Relaxed crystal structures

MnPd3 (Pm-3m), relaxed in r2SCAN:
{"group": "Pm-3m", "cell": {"a": 3.904}, "sites": [["Mn", "1a", 0, 0, 0], ["Pd", "3c", 0, 0.5, 0.5]]}

MnPd3 (P63/mmc), relaxed in r2SCAN:
{"group": "P6_3/mmc", "cell": {"a": 5.546, "c": 4.498}, "sites": [["Mn", "2c", "1/3", "2/3", 0.25], ["Pd", "6h", 0.8327, 0.6654, 0.25]]}

MnPd3 (I4/mmm), relaxed in r2SCAN:
{"group": "I4/mmm", "cell": {"a": 3.913, "c": 7.811}, "sites": [["Mn", "2a", 0, 0, 0], ["Pd", "2b", 0, 0, 0.5], ["Pd", "4d", 0, 0.5, 0.25]]}

MnPd8 (I4/mmm), relaxed in r2SCAN:
{"group": "I4/mmm", "cell": {"a": 8.299, "c": 3.901}, "sites": [["Mn", "2a", 0, 0, 0], ["Pd", "8h", 0.3354, 0.3354, 0], ["Pd", "8i", 0.3311, 0, 0]]}

MnPd2 (Pnma), relaxed in r2SCAN:
{"group": "Pnma", "cell": {"a": 5.472, "b": 4.008, "c": 8.151}, "sites": [["Mn", "4c", 0.3536, 0.25, 0.0933], ["Pd", "4c", 0.8575, 0.25, 0.0763], ["Pd", "4c", 0.904, 0.25, 0.7384]]}

MnPd5 (Cmmm), relaxed in r2SCAN:
{"group": "Cmmm", "cell": {"a": 3.891, "b": 11.777, "c": 3.905}, "sites": [["Mn", "2a", 0, 0, 0], ["Pd", "2c", 0.5, 0, 0.5], ["Pd", "4i", 0, 0.3362, 0], ["Pd", "4j", 0, 0.1661, 0.5]]}

MnPd7 (P-6m2), relaxed in r2SCAN:
{"group": "P-6m2", "cell": {"a": 5.512, "c": 4.561}, "sites": [["Mn", "1a", 0, 0, 0], ["Pd", "3j", 0.4994, 0.5006, 0], ["Pd", "1d", "1/3", "2/3", 0.5], ["Pd", "3k", 0.8333, 0.1667, 0.5]]}

MnPd9 (P4/m), relaxed in r2SCAN:
{"group": "P4/m", "cell": {"a": 6.181, "c": 3.911}, "sites": [["Mn", "1a", 0, 0, 0], ["Pd", "4j", 0.3941, 0.1985, 0], ["Pd", "1d", 0.5, 0.5, 0.5], ["Pd", "4k", 0.098, 0.298, 0.5]]}
